Relaxed structures: amorphous As39Ge11.5Te37.1Se12.4

A learned potential made each cell by melting and quenching, and set its density. DFT then relaxed only the atoms.

A cell of the glass (As32Ge9Se10Te30), relaxed in r2SCAN-D3:
81
Lattice="13.7005 0 0 0 13.7005 0 0 0 13.7005" pbc="T T T"
As 13.097 9.371 0.151
As 4.394 11.41 0.195
Te 2.736 7.503 0.793
Te 12.276 3.08 0.992
Se 4.482 4.194 1.102
Ge 5.979 2.368 1.281
As 1.218 13.058 1.422
Ge 9.487 13.538 1.476
Se 7.527 12.172 1.709
Se 1.315 1.705 1.959
Se 12.296 6.476 2.076
Te 3.054 10.172 2.134
Se 7.948 3.236 2.32
Te 9.703 9.213 2.278
Te 11.716 12.381 2.361
As 12.331 8.856 2.475
As 5.017 0.735 2.863
Te 1.364 5.001 3.137
As 8.956 1.371 3.381
Ge 3.963 4.567 3.411
As 7.072 13.415 3.753
Te 5.191 6.77 4.147
As 1.03 1.829 4.422
Te 4.551 10.964 4.419
As 12.235 2.356 4.505
Ge 12.176 13.61 4.584
Te 4.738 2.462 4.817
As 1.525 8.692 4.769
Te 7.755 9.136 5.106
Se 0.752 13.178 5.064
As 0.672 6.404 5.269
Te 8.444 4.861 5.49
As 3.601 9.115 6.086
Se 10.601 12.717 6.084
As 10.064 8.633 6.249
As 5.989 5.418 6.287
As 0.089 9.849 6.476
Te 2.275 4.894 6.625
Te 7.618 1.307 6.951
Te 5.895 12.851 7.01
Te 11.908 2.631 7.085
Te 9.631 6.295 7.488
As 6.73 9.203 7.535
Te 2.212 10.657 7.78
Te 13.02 7.79 8.04
As 9.018 10.065 8.012
As 11.329 0.219 8.051
As 6.859 6.793 8.224
Te 2.299 1.367 8.252
As 8.997 0.515 9.003
Se 5.583 3.344 9.069
As 2.131 5.604 9.128
Te 4.217 7.259 9.328
Ge 3.283 3.394 9.634
Te 4.774 12.924 9.55
As 9.349 2.681 10.044
Se 9.608 8.881 10.033
As 12.527 1.927 10.533
Te 12.831 4.52 10.502
Te 13.544 8.875 10.477
Ge 1.191 1.164 10.61
As 11.371 10.413 10.591
Ge 7.13 3.13 10.931
Te 6.169 10.835 10.853
As 1.374 12.595 11.538
As 4.723 6.095 11.695
Se 2.625 2.683 11.803
Te 7.276 5.591 11.839
As 11.08 6.003 11.939
As 3.942 9.899 11.951
Te 6.112 1.329 12.609
Te 9.607 0.681 12.691
Te 1.354 5.743 12.719
Ge 12.135 1.238 12.865
As 10.955 10.368 13.064
As 4.981 8.048 13.22
As 13.267 12.787 13.267
As 2.93 13.361 13.314
Te 9.3 8.332 13.416
Ge 12.822 6.941 13.452
Te 10.018 4.381 13.672

A cell of the glass (As32Ge9Se10Te30), relaxed in r2SCAN-D3:
81
Lattice="13.7005 0 0 0 13.7005 0 0 0 13.7005" pbc="T T T"
Ge 12.181 5.378 0.052
As 3.482 1.542 0.403
Te 10.899 1.295 0.483
Te 9.616 4.65 0.895
As 3.472 5.147 1.046
Te 0.01 3.389 1.183
As 13.512 9.04 1.225
Te 4.177 9.151 1.385
Te 7.081 13.286 1.537
Te 4.289 13.071 1.654
As 4.631 3.106 1.921
Te 0.591 12.752 1.857
Te 10.47 11.183 2.316
Te 5.071 6.717 2.422
Se 12.324 7.208 2.403
As 1.591 4.848 2.695
Te 1.88 9.164 2.878
As 8.19 10.238 3.19
Te 10.765 0.922 3.253
As 2.708 2.745 3.453
As 13.621 0.86 3.653
Te 8.661 7.729 3.737
Te 11.297 3.577 3.976
Ge 11.212 8.01 4.408
Se 12.084 10.181 4.95
As 7.392 2.443 5.084
Te 6.224 4.795 5.118
Ge 3.851 3.693 5.417
Se 4.163 13.609 5.481
As 8.4 10.622 5.638
As 8.094 13.064 5.607
Te 5.79 10.12 5.703
Ge 9.553 3.288 5.931
Te 0.131 13.37 5.854
As 11.772 6.408 6.251
As 10.62 13.324 6.28
Te 2.228 5.508 6.392
Te 0.559 3.285 6.527
Te 9.335 5.68 6.899
As 4.001 1.778 7.032
Ge 6.433 1.797 7.289
As 12.728 10.105 7.334
As 4.855 12.175 7.319
As 6.075 8.158 7.529
Te 10.429 1.719 7.843
As 7.136 13.196 7.858
As 11.672 7.96 8.188
Te 10.953 11.753 8.38
Te 3.729 8.997 8.649
As 4.644 4.513 8.796
As 0.737 2.771 9.036
Te 7.874 9.283 9.058
Te 2.075 12.875 9.05
Se 6.704 3.241 9.17
As 0.138 7.173 9.244
Ge 13.672 4.838 10.149
As 5.837 6.251 10.083
As 2.985 3.16 10.151
Ge 1.655 10.478 10.286
As 10.203 5.814 10.703
Se 12.876 10.493 10.794
As 4.295 7.979 10.962
As 8.199 12.054 11.102
Ge 6.331 9.402 11.212
Ge 13.002 8.199 11.329
Te 8.665 0.852 11.354
Te 13.204 0.472 11.537
As 11.794 4.144 11.522
Se 1.987 4.879 11.509
Se 5.883 11.739 11.577
As 2.096 13.575 11.596
Se 10.74 7.816 11.986
Te 5.177 1.576 12.118
As 8.714 4.432 12.161
Se 2.3 11.373 12.502
Te 6.387 5.647 12.595
Se 0.883 7.794 13.143
Te 9.45 10.843 13.297
Te 7.631 8.601 13.377
As 7.356 1.596 13.567
As 12.426 12.883 13.696

A cell of the glass (As32Ge10Se10Te31), relaxed in r2SCAN-D3:
83
Lattice="13.8148 0 0 0 13.8148 0 0 0 13.8148" pbc="T T T"
Ge 10.036 8.304 0.118
As 3.348 7.972 0.168
As 5.75 8.699 0.232
Te 5.634 2.607 0.3
Te 0.115 10.158 0.624
As 10.147 3.36 0.71
Te 9.935 10.772 0.94
Te 9.203 0.928 1.097
Ge 3.653 5.745 1.166
As 5.993 4.951 1.461
Se 0.057 4.297 1.993
As 12.182 13.18 2.022
As 0.666 12.267 2.118
Te 2.037 8.925 2.187
Te 8.822 7.367 2.264
Se 5.884 1.074 2.373
As 3.762 13.765 2.396
Ge 11.848 3.127 2.526
Te 11.309 7.096 3.37
Te 6.181 10.398 3.55
As 12.524 1.103 3.737
Te 2.603 5.503 3.655
As 2.346 1.464 3.895
As 4.119 3.183 3.934
Te 4.691 7.427 4.04
As 8.313 11.884 4.085
Te 11.098 4.625 4.525
Te 0.173 11.402 4.541
Se 10.199 10.492 4.596
Te 10.106 0.827 4.74
As 2.735 11.061 4.945
Ge 3.627 13.397 4.854
Te 7.654 6.309 5.606
As 6.755 11.294 5.916
Te 5.864 0.009 6.087
Te 4.836 3.237 6.437
As 4.59 8.158 6.552
As 2.123 8.084 6.747
As 10.967 1.826 6.996
Se 1.194 4.162 6.994
As 10.016 10.521 7.026
As 8.905 3.193 7.29
As 2.098 10.525 7.279
Te 11.214 8.214 7.431
As 5.61 6.222 7.688
Ge 9.063 6.766 7.704
Te 1.62 0.186 7.795
Te 12.06 12.045 7.82
Ge 2.758 2.553 7.907
Se 4.254 10.867 8.307
As 10.278 4.771 8.634
Se 10.586 0.104 8.67
Te -0.001 5.597 8.7
Te 7.735 1.691 9.088
As 1.696 7.578 9.139
Te 7.152 7.746 9.207
Ge 3.177 12.698 9.442
Te 3.796 6.338 9.919
As 4.96 0.284 10.301
Te 3.68 2.643 10.35
Te 6.725 3.863 10.445
As 10.202 10.371 10.591
Te 12.686 9.573 10.771
Te 9.37 4.643 11.05
As 11.602 7.193 11.118
Se 6.985 11.057 11.198
Te 1.793 11.557 11.309
As 9.376 8.234 11.527
As 5.135 9.642 11.788
Se 13.111 3.768 11.921
Se 12.449 12.715 12.095
As 8.688 0.133 12.427
Ge 10.241 11.972 12.484
As 11.375 2.299 12.641
As 4.766 13.55 12.708
As 3.694 11.337 12.997
Se 2.555 4.845 13.06
Te 6.541 6.354 13.083
As 6.911 12.404 13.205
Te 1.485 0.985 13.606
Ge 0.805 3.441 13.733
Te 12.131 6.788 13.722
Ge 12.735 0.559 13.768

A cell of the glass (As32Ge9Se10Te30), relaxed in r2SCAN-D3:
81
Lattice="13.7005 0 0 0 13.7005 0 0 0 13.7005" pbc="T T T"
Se 11.343 1.038 0.406
Te 9.715 10.817 0.476
As 9.009 1.539 0.625
Te 6.417 12.265 0.555
As 8.293 7.902 0.755
As 7.94 5.363 0.917
Ge 4.718 8.557 1.073
As 10.381 5.16 1.372
Se 3.189 10.343 1.501
Te 5.419 2.53 1.57
Te 3.755 6.199 1.697
Se 1.23 6.616 1.735
As 12.162 8.121 1.702
As 1.84 1.275 1.85
As 4.146 0.3 2.195
Se 6.704 8.852 2.374
As 0.607 12.863 2.38
As 9.979 7.332 2.509
Ge 12.153 0.397 2.572
As 8.381 0.685 2.896
Te 12.877 9.892 3.426
Te 10.231 12.796 3.742
Te 12.584 2.669 3.842
Te 9.02 2.957 4.065
As 6.41 11.75 4.546
Te 6.305 3.326 4.591
Te 6.423 6.292 4.594
As 12.609 6.217 4.821
Te 4.812 0.269 4.864
As 2.132 4.164 4.911
Te 4.353 10.166 5.04
As 1.024 2.009 5.237
As 2.719 12.22 5.333
As 13.172 8.487 5.635
Se 1.765 7.689 5.998
Se 13.126 12.315 6.071
As 10.522 6.141 6.168
Te 9.559 10.062 6.176
As 0.72 5.557 6.395
As 7.688 7.36 6.474
As 8.329 0.165 6.706
Te 3.819 3.62 6.839
As 7.441 11.548 6.872
As 10.558 3.913 7.323
Ge 11.265 11.582 7.502
As 0.239 2.191 7.608
Se 2.836 12.708 7.672
Ge 0.563 13.44 7.848
Te 5.991 8.496 8.137
Te 6.263 0.714 8.305
Te 8.166 4.569 8.281
Te 10.994 7.261 8.538
Te 10.191 0.029 8.551
As 2.347 2.657 8.829
As 12.219 4.973 8.924
Te 12.522 10.249 9.383
As 2.072 4.989 9.758
Te 4.697 5.279 9.848
Te 7.721 2.39 9.961
Te 7.957 8.63 10.091
Te 13.384 12.769 10.222
As 7.583 11.184 10.447
Te 3.543 11.576 11.157
Te 11.382 4.048 11.321
Te 1.476 8.388 11.728
Se 10.95 7.943 11.929
As 9.516 11.978 11.874
Te 0.086 2.596 11.997
Te 7.776 5.028 12.023
As 1.924 4.422 12.185
Ge 5.821 10.807 12.161
As 5.154 4.627 12.349
Te 4.973 2.031 12.393
Se 5.51 8.446 12.55
As 7.894 0.004 12.627
Ge 11.754 6.069 13.091
Ge 0.603 6.344 13.128
Ge 2.069 10.564 13.102
Se 2.073 0.416 13.258
Ge 12.029 9.717 13.431
As 0.335 12.365 13.587
